Relaxed crystal structures

BC7 (P63/mmc), relaxed in r2SCAN+D4:
{"group": "P6_3/mmc", "cell": {"a": 5.016, "c": 6.416}, "sites": [["B", "2c", "1/3", "2/3", 0.25], ["C", "2b", 0, 0, 0.25], ["C", "6h", 0.5051, 0.0102, 0.25], ["C", "6h", 0.831, 0.662, 0.25]]}

LiB2C2 (R-3m), relaxed in r2SCAN+D4:
{"group": "R-3m", "cell": {"a": 2.703, "c": 19.696}, "sites": [["Li", "3a", 0, 0, 0], ["B", "6c", 0, 0, 0.2441], ["C", "6c", 0, 0, 0.4198]]}

Li9B10C10 (R-3m), relaxed in r2SCAN+D4:
{"group": "R-3m", "cell": {"a": 2.729, "c": 102.657}, "sites": [["Li", "3a", 0, 0, 0], ["Li", "6c", 0, 0, 0.0338], ["Li", "6c", 0, 0, 0.0677], ["Li", "6c", 0, 0, 0.1015], ["Li", "6c", 0, 0, 0.1356], ["B", "6c", 0, 0, 0.3164], ["B", "6c", 0, 0, 0.3841], ["B", "6c", 0, 0, 0.2487], ["B", "6c", 0, 0, 0.4518], ["B", "6c", 0, 0, 0.1807], ["C", "6c", 0, 0, 0.3503], ["C", "6c", 0, 0, 0.2826], ["C", "6c", 0, 0, 0.4179], ["C", "6c", 0, 0, 0.2149], ["C", "6c", 0, 0, 0.4855]]}

LiPt (P-6m2), relaxed in r2SCAN+D4:
{"group": "P-6m2", "cell": {"a": 2.735, "c": 4.157}, "sites": [["Li", "1a", 0, 0, 0], ["Pt", "1d", "1/3", "2/3", 0.5]]}

Li14Pt5B10C10 (R-3m), relaxed in r2SCAN+D4:
{"group": "R-3m", "cell": {"a": 2.731, "c": 164.85}, "sites": [["Pt", "3a", 0, 0, 0], ["Pt", "6c", 0, 0, 0.0252], ["Pt", "6c", 0, 0, 0.0504], ["Li", "6c", 0, 0, 0.3459], ["Li", "6c", 0, 0, 0.3712], ["Li", "6c", 0, 0, 0.3966], ["Li", "6c", 0, 0, 0.4175], ["Li", "6c", 0, 0, 0.4386], ["Li", "6c", 0, 0, 0.4596], ["Li", "6c", 0, 0, 0.4808], ["B", "6c", 0, 0, 0.0735], ["B", "6c", 0, 0, 0.2388], ["B", "6c", 0, 0, 0.1156], ["B", "6c", 0, 0, 0.1966], ["B", "6c", 0, 0, 0.1581], ["C", "6c", 0, 0, 0.2599], ["C", "6c", 0, 0, 0.0945], ["C", "6c", 0, 0, 0.2178], ["C", "6c", 0, 0, 0.1367], ["C", "6c", 0, 0, 0.1757]]}

Li14Pt5B10C10 (R-3m), relaxed in optB88-vdW:
{"group": "R-3m", "cell": {"a": 2.748, "c": 165.955}, "sites": [["Pt", "3a", 0, 0, 0], ["Pt", "6c", 0, 0, 0.0252], ["Pt", "6c", 0, 0, 0.0504], ["Li", "6c", 0, 0, 0.3459], ["Li", "6c", 0, 0, 0.3712], ["Li", "6c", 0, 0, 0.3966], ["Li", "6c", 0, 0, 0.4175], ["Li", "6c", 0, 0, 0.4386], ["Li", "6c", 0, 0, 0.4597], ["Li", "6c", 0, 0, 0.4809], ["B", "6c", 0, 0, 0.0735], ["B", "6c", 0, 0, 0.2388], ["B", "6c", 0, 0, 0.1157], ["B", "6c", 0, 0, 0.1965], ["B", "6c", 0, 0, 0.1582], ["C", "6c", 0, 0, 0.2599], ["C", "6c", 0, 0, 0.0945], ["C", "6c", 0, 0, 0.2177], ["C", "6c", 0, 0, 0.1367], ["C", "6c", 0, 0, 0.1756]]}

Li14Pt3Au2B10C10 (R-3m), no spin, relaxed in r2SCAN+D4:
{"group": "R-3m", "cell": {"a": 2.74, "c": 166.669}, "sites": [["Pt", "3a", 0, 0, 0], ["Pt", "6c", 0, 0, 0.0874], ["Au", "6c", 0, 0, 0.1334], ["Li", "6c", 0, 0, 0.346], ["Li", "6c", 0, 0, 0.3666], ["Li", "6c", 0, 0, 0.3874], ["Li", "6c", 0, 0, 0.408], ["Li", "6c", 0, 0, 0.4332], ["Li", "6c", 0, 0, 0.4534], ["Li", "6c", 0, 0, 0.481], ["B", "6c", 0, 0, 0.0228], ["B", "6c", 0, 0, 0.2897], ["B", "6c", 0, 0, 0.0646], ["B", "6c", 0, 0, 0.1102], ["B", "6c", 0, 0, 0.1572], ["C", "6c", 0, 0, 0.3105], ["C", "6c", 0, 0, 0.0437], ["C", "6c", 0, 0, 0.2688], ["C", "6c", 0, 0, 0.2231], ["C", "6c", 0, 0, 0.1767]]}

Li14Ir5B10C10 (R-3m), relaxed in r2SCAN+D4:
{"group": "R-3m", "cell": {"a": 2.702, "c": 167.646}, "sites": [["Ir", "3a", 0, 0, 0], ["Ir", "6c", 0, 0, 0.0877], ["Ir", "6c", 0, 0, 0.134], ["Li", "6c", 0, 0, 0.3463], ["Li", "6c", 0, 0, 0.3668], ["Li", "6c", 0, 0, 0.3875], ["Li", "6c", 0, 0, 0.4081], ["Li", "6c", 0, 0, 0.4341], ["Li", "6c", 0, 0, 0.4544], ["Li", "6c", 0, 0, 0.4808], ["B", "6c", 0, 0, 0.0231], ["B", "6c", 0, 0, 0.2895], ["B", "6c", 0, 0, 0.0646], ["B", "6c", 0, 0, 0.1109], ["B", "6c", 0, 0, 0.1576], ["C", "6c", 0, 0, 0.3102], ["C", "6c", 0, 0, 0.0439], ["C", "6c", 0, 0, 0.2688], ["C", "6c", 0, 0, 0.2225], ["C", "6c", 0, 0, 0.1762]]}

LiB2C2 (R-3m), relaxed in optB88-vdW:
{"group": "R-3m", "cell": {"a": 2.714, "c": 19.71}, "sites": [["Li", "3a", 0, 0, 0], ["B", "6c", 0, 0, 0.2436], ["C", "6c", 0, 0, 0.4203]]}

Li14Pt5B10C10 (P-3m1), no spin, relaxed in r2SCAN+D4:
{"group": "P-3m1", "cell": {"a": 2.726, "c": 55.31}, "sites": [["Pt", "1a", 0, 0, 0], ["Pt", "2c", 0, 0, 0.2636], ["Pt", "2c", 0, 0, 0.4013], ["Li", "2d", "1/3", "2/3", 0.0383], ["Li", "2d", "1/3", "2/3", 0.1004], ["Li", "2d", "1/3", "2/3", 0.1631], ["Li", "2d", "1/3", "2/3", 0.2253], ["Li", "2d", "1/3", "2/3", 0.302], ["Li", "2d", "1/3", "2/3", 0.3635], ["Li", "2d", "1/3", "2/3", 0.4418], ["B", "2c", 0, 0, 0.0689], ["B", "2d", "1/3", "2/3", 0.8682], ["B", "2c", 0, 0, 0.1947], ["B", "2c", 0, 0, 0.3325], ["B", "2d", "1/3", "2/3", 0.5287], ["C", "2d", "1/3", "2/3", 0.9311], ["C", "2c", 0, 0, 0.1318], ["C", "2d", "1/3", "2/3", 0.8053], ["C", "2d", "1/3", "2/3", 0.6675], ["C", "2c", 0, 0, 0.4698]]}

Hf3C2Te2 (R-3m), relaxed in r2SCAN+D4:
{"group": "R-3m", "cell": {"a": 3.408, "c": 39.069}, "sites": [["Hf", "3a", 0, 0, 0], ["Hf", "6c", 0, 0, 0.269], ["C", "6c", 0, 0, 0.3682], ["Te", "6c", 0, 0, 0.1197]]}

Li14Pt5B10C10 (R-3m), relaxed in r2SCAN+D4:
{"group": "R-3m", "cell": {"a": 2.729, "c": 161.831}, "sites": [["Pt", "3a", 0, 0, 0], ["Pt", "6c", 0, 0, 0.0686], ["Pt", "6c", 0, 0, 0.1587], ["Li", "6c", 0, 0, 0.3464], ["Li", "6c", 0, 0, 0.3676], ["Li", "6c", 0, 0, 0.3889], ["Li", "6c", 0, 0, 0.415], ["Li", "6c", 0, 0, 0.4363], ["Li", "6c", 0, 0, 0.4578], ["Li", "6c", 0, 0, 0.4791], ["B", "6c", 0, 0, 0.0235], ["B", "6c", 0, 0, 0.2883], ["B", "6c", 0, 0, 0.0921], ["B", "6c", 0, 0, 0.2197], ["B", "6c", 0, 0, 0.1351], ["C", "6c", 0, 0, 0.3098], ["C", "6c", 0, 0, 0.045], ["C", "6c", 0, 0, 0.2413], ["C", "6c", 0, 0, 0.1136], ["C", "6c", 0, 0, 0.1983]]}

Li14Pt5B10C10 (P3m1), relaxed in r2SCAN+D4:
{"group": "P3m1", "cell": {"a": 2.73, "c": 54.24}, "sites": [["Pt", "1a", 0, 0, 0], ["Pt", "1a", 0, 0, 0.2055], ["Pt", "1a", 0, 0, 0.4104], ["Pt", "1a", 0, 0, 0.6152], ["Pt", "1a", 0, 0, 0.82], ["Li", "1b", "1/3", "2/3", 0.0387], ["Li", "1b", "1/3", "2/3", 0.1027], ["Li", "1b", "1/3", "2/3", 0.1664], ["Li", "1b", "1/3", "2/3", 0.2447], ["Li", "1b", "1/3", "2/3", 0.3081], ["Li", "1b", "1/3", "2/3", 0.3714], ["Li", "1b", "1/3", "2/3", 0.4496], ["Li", "1b", "1/3", "2/3", 0.513], ["Li", "1b", "1/3", "2/3", 0.5762], ["Li", "1b", "1/3", "2/3", 0.6544], ["Li", "1b", "1/3", "2/3", 0.7179], ["Li", "1b", "1/3", "2/3", 0.7811], ["Li", "1b", "1/3", "2/3", 0.8599], ["Li", "1b", "1/3", "2/3", 0.9234], ["C", "1a", 0, 0, 0.0711], ["B", "1c", "2/3", "1/3", 0.071], ["B", "1a", 0, 0, 0.1353], ["C", "1c", "2/3", "1/3", 0.1353], ["C", "1a", 0, 0, 0.2759], ["B", "1c", "2/3", "1/3", 0.276], ["B", "1a", 0, 0, 0.3402], ["C", "1c", "2/3", "1/3", 0.3401], ["C", "1a", 0, 0, 0.4808], ["B", "1c", "2/3", "1/3", 0.4808], ["B", "1a", 0, 0, 0.545], ["C", "1c", "2/3", "1/3", 0.545], ["C", "1a", 0, 0, 0.6856], ["B", "1c", "2/3", "1/3", 0.6857], ["B", "1a", 0, 0, 0.7499], ["C", "1c", "2/3", "1/3", 0.7498], ["C", "1a", 0, 0, 0.89], ["B", "1c", "2/3", "1/3", 0.8904], ["B", "1a", 0, 0, 0.9549], ["C", "1c", "2/3", "1/3", 0.953]]}
